Relaxed crystal structures

Na2Ni3O5 (P-1), relaxed in r2SCAN+U:
{"group": "P-1", "cell": {"a": 5.122, "b": 6.047, "c": 6.863, "alpha": 104.85, "beta": 98.79, "gamma": 106.1}, "sites": [["Na", "2i", 0.2074, 0.4042, 0.4087], ["Na", "2i", 0.3991, 0.8006, 0.7955], ["Ni", "1a", 0, 0, 0], ["Ni", "1c", 0, 0.5, 0], ["Ni", "2i", 0.2035, 0.9004, 0.3944], ["Ni", "2i", 0.3988, 0.297, 0.8054], ["O", "2i", 0.0699, 0.4179, 0.7288], ["O", "2i", 0.0765, 0.975, 0.6986], ["O", "2i", 0.2664, 0.8156, 0.0917], ["O", "2i", 0.2761, 0.3658, 0.0812], ["O", "2i", 0.4943, 0.2092, 0.5186]]}

NiTiO3 (R3c), relaxed in r2SCAN+U:
{"group": "R3c", "cell": {"a": 5.035, "c": 13.815}, "sites": [["Ni", "6a", 0, 0, 0.287], ["Ti", "6a", 0, 0, -0.0054], ["O", "18b", 0.0373, 0.3465, 0.0553]]}

Ni2NbBO6 (Pnma), relaxed in r2SCAN+U:
{"group": "Pnma", "cell": {"a": 10.091, "b": 8.633, "c": 4.496}, "sites": [["Ni", "8d", 0.1354, 0.0701, 0.0207], ["Nb", "4c", 0.4195, 0.25, 0.0251], ["B", "4c", 0.2261, 0.25, 0.5909], ["O", "4c", 0.0844, 0.25, 0.7168], ["O", "4c", 0.2271, 0.25, 0.2721], ["O", "8d", 0.0393, 0.5836, 0.7587], ["O", "8d", 0.2081, 0.6158, 0.2404]]}

Ni2V4O9 (Cc), relaxed in r2SCAN+U:
{"group": "Cc", "cell": {"a": 8.654, "b": 4.978, "c": 13.8, "beta": 90.62}, "sites": [["Ni", "4a", 0, 0.0156, 0], ["Ni", "4a", 0.1657, 0.4827, 0.4643], ["V", "4a", 0.164, 0.4976, 0.664], ["V", "4a", 0.3258, 0.0096, 0.8361], ["V", "4a", 0.3308, 0.0186, 0.1285], ["V", "4a", 0.499, 0.4991, 0.3003], ["O", "4a", 0.0064, 0.3661, 0.0711], ["O", "4a", 0.1635, 0.155, 0.896], ["O", "4a", 0.1702, 0.1825, 0.5701], ["O", "4a", 0.1759, 0.157, 0.2325], ["O", "4a", 0.3211, 0.3351, 0.0686], ["O", "4a", 0.33, 0.2958, 0.73], ["O", "4a", 0.3473, 0.3301, 0.3942], ["O", "4a", 0.4791, 0.1509, 0.2341], ["O", "4a", 0.4905, 0.1977, 0.8934]]}
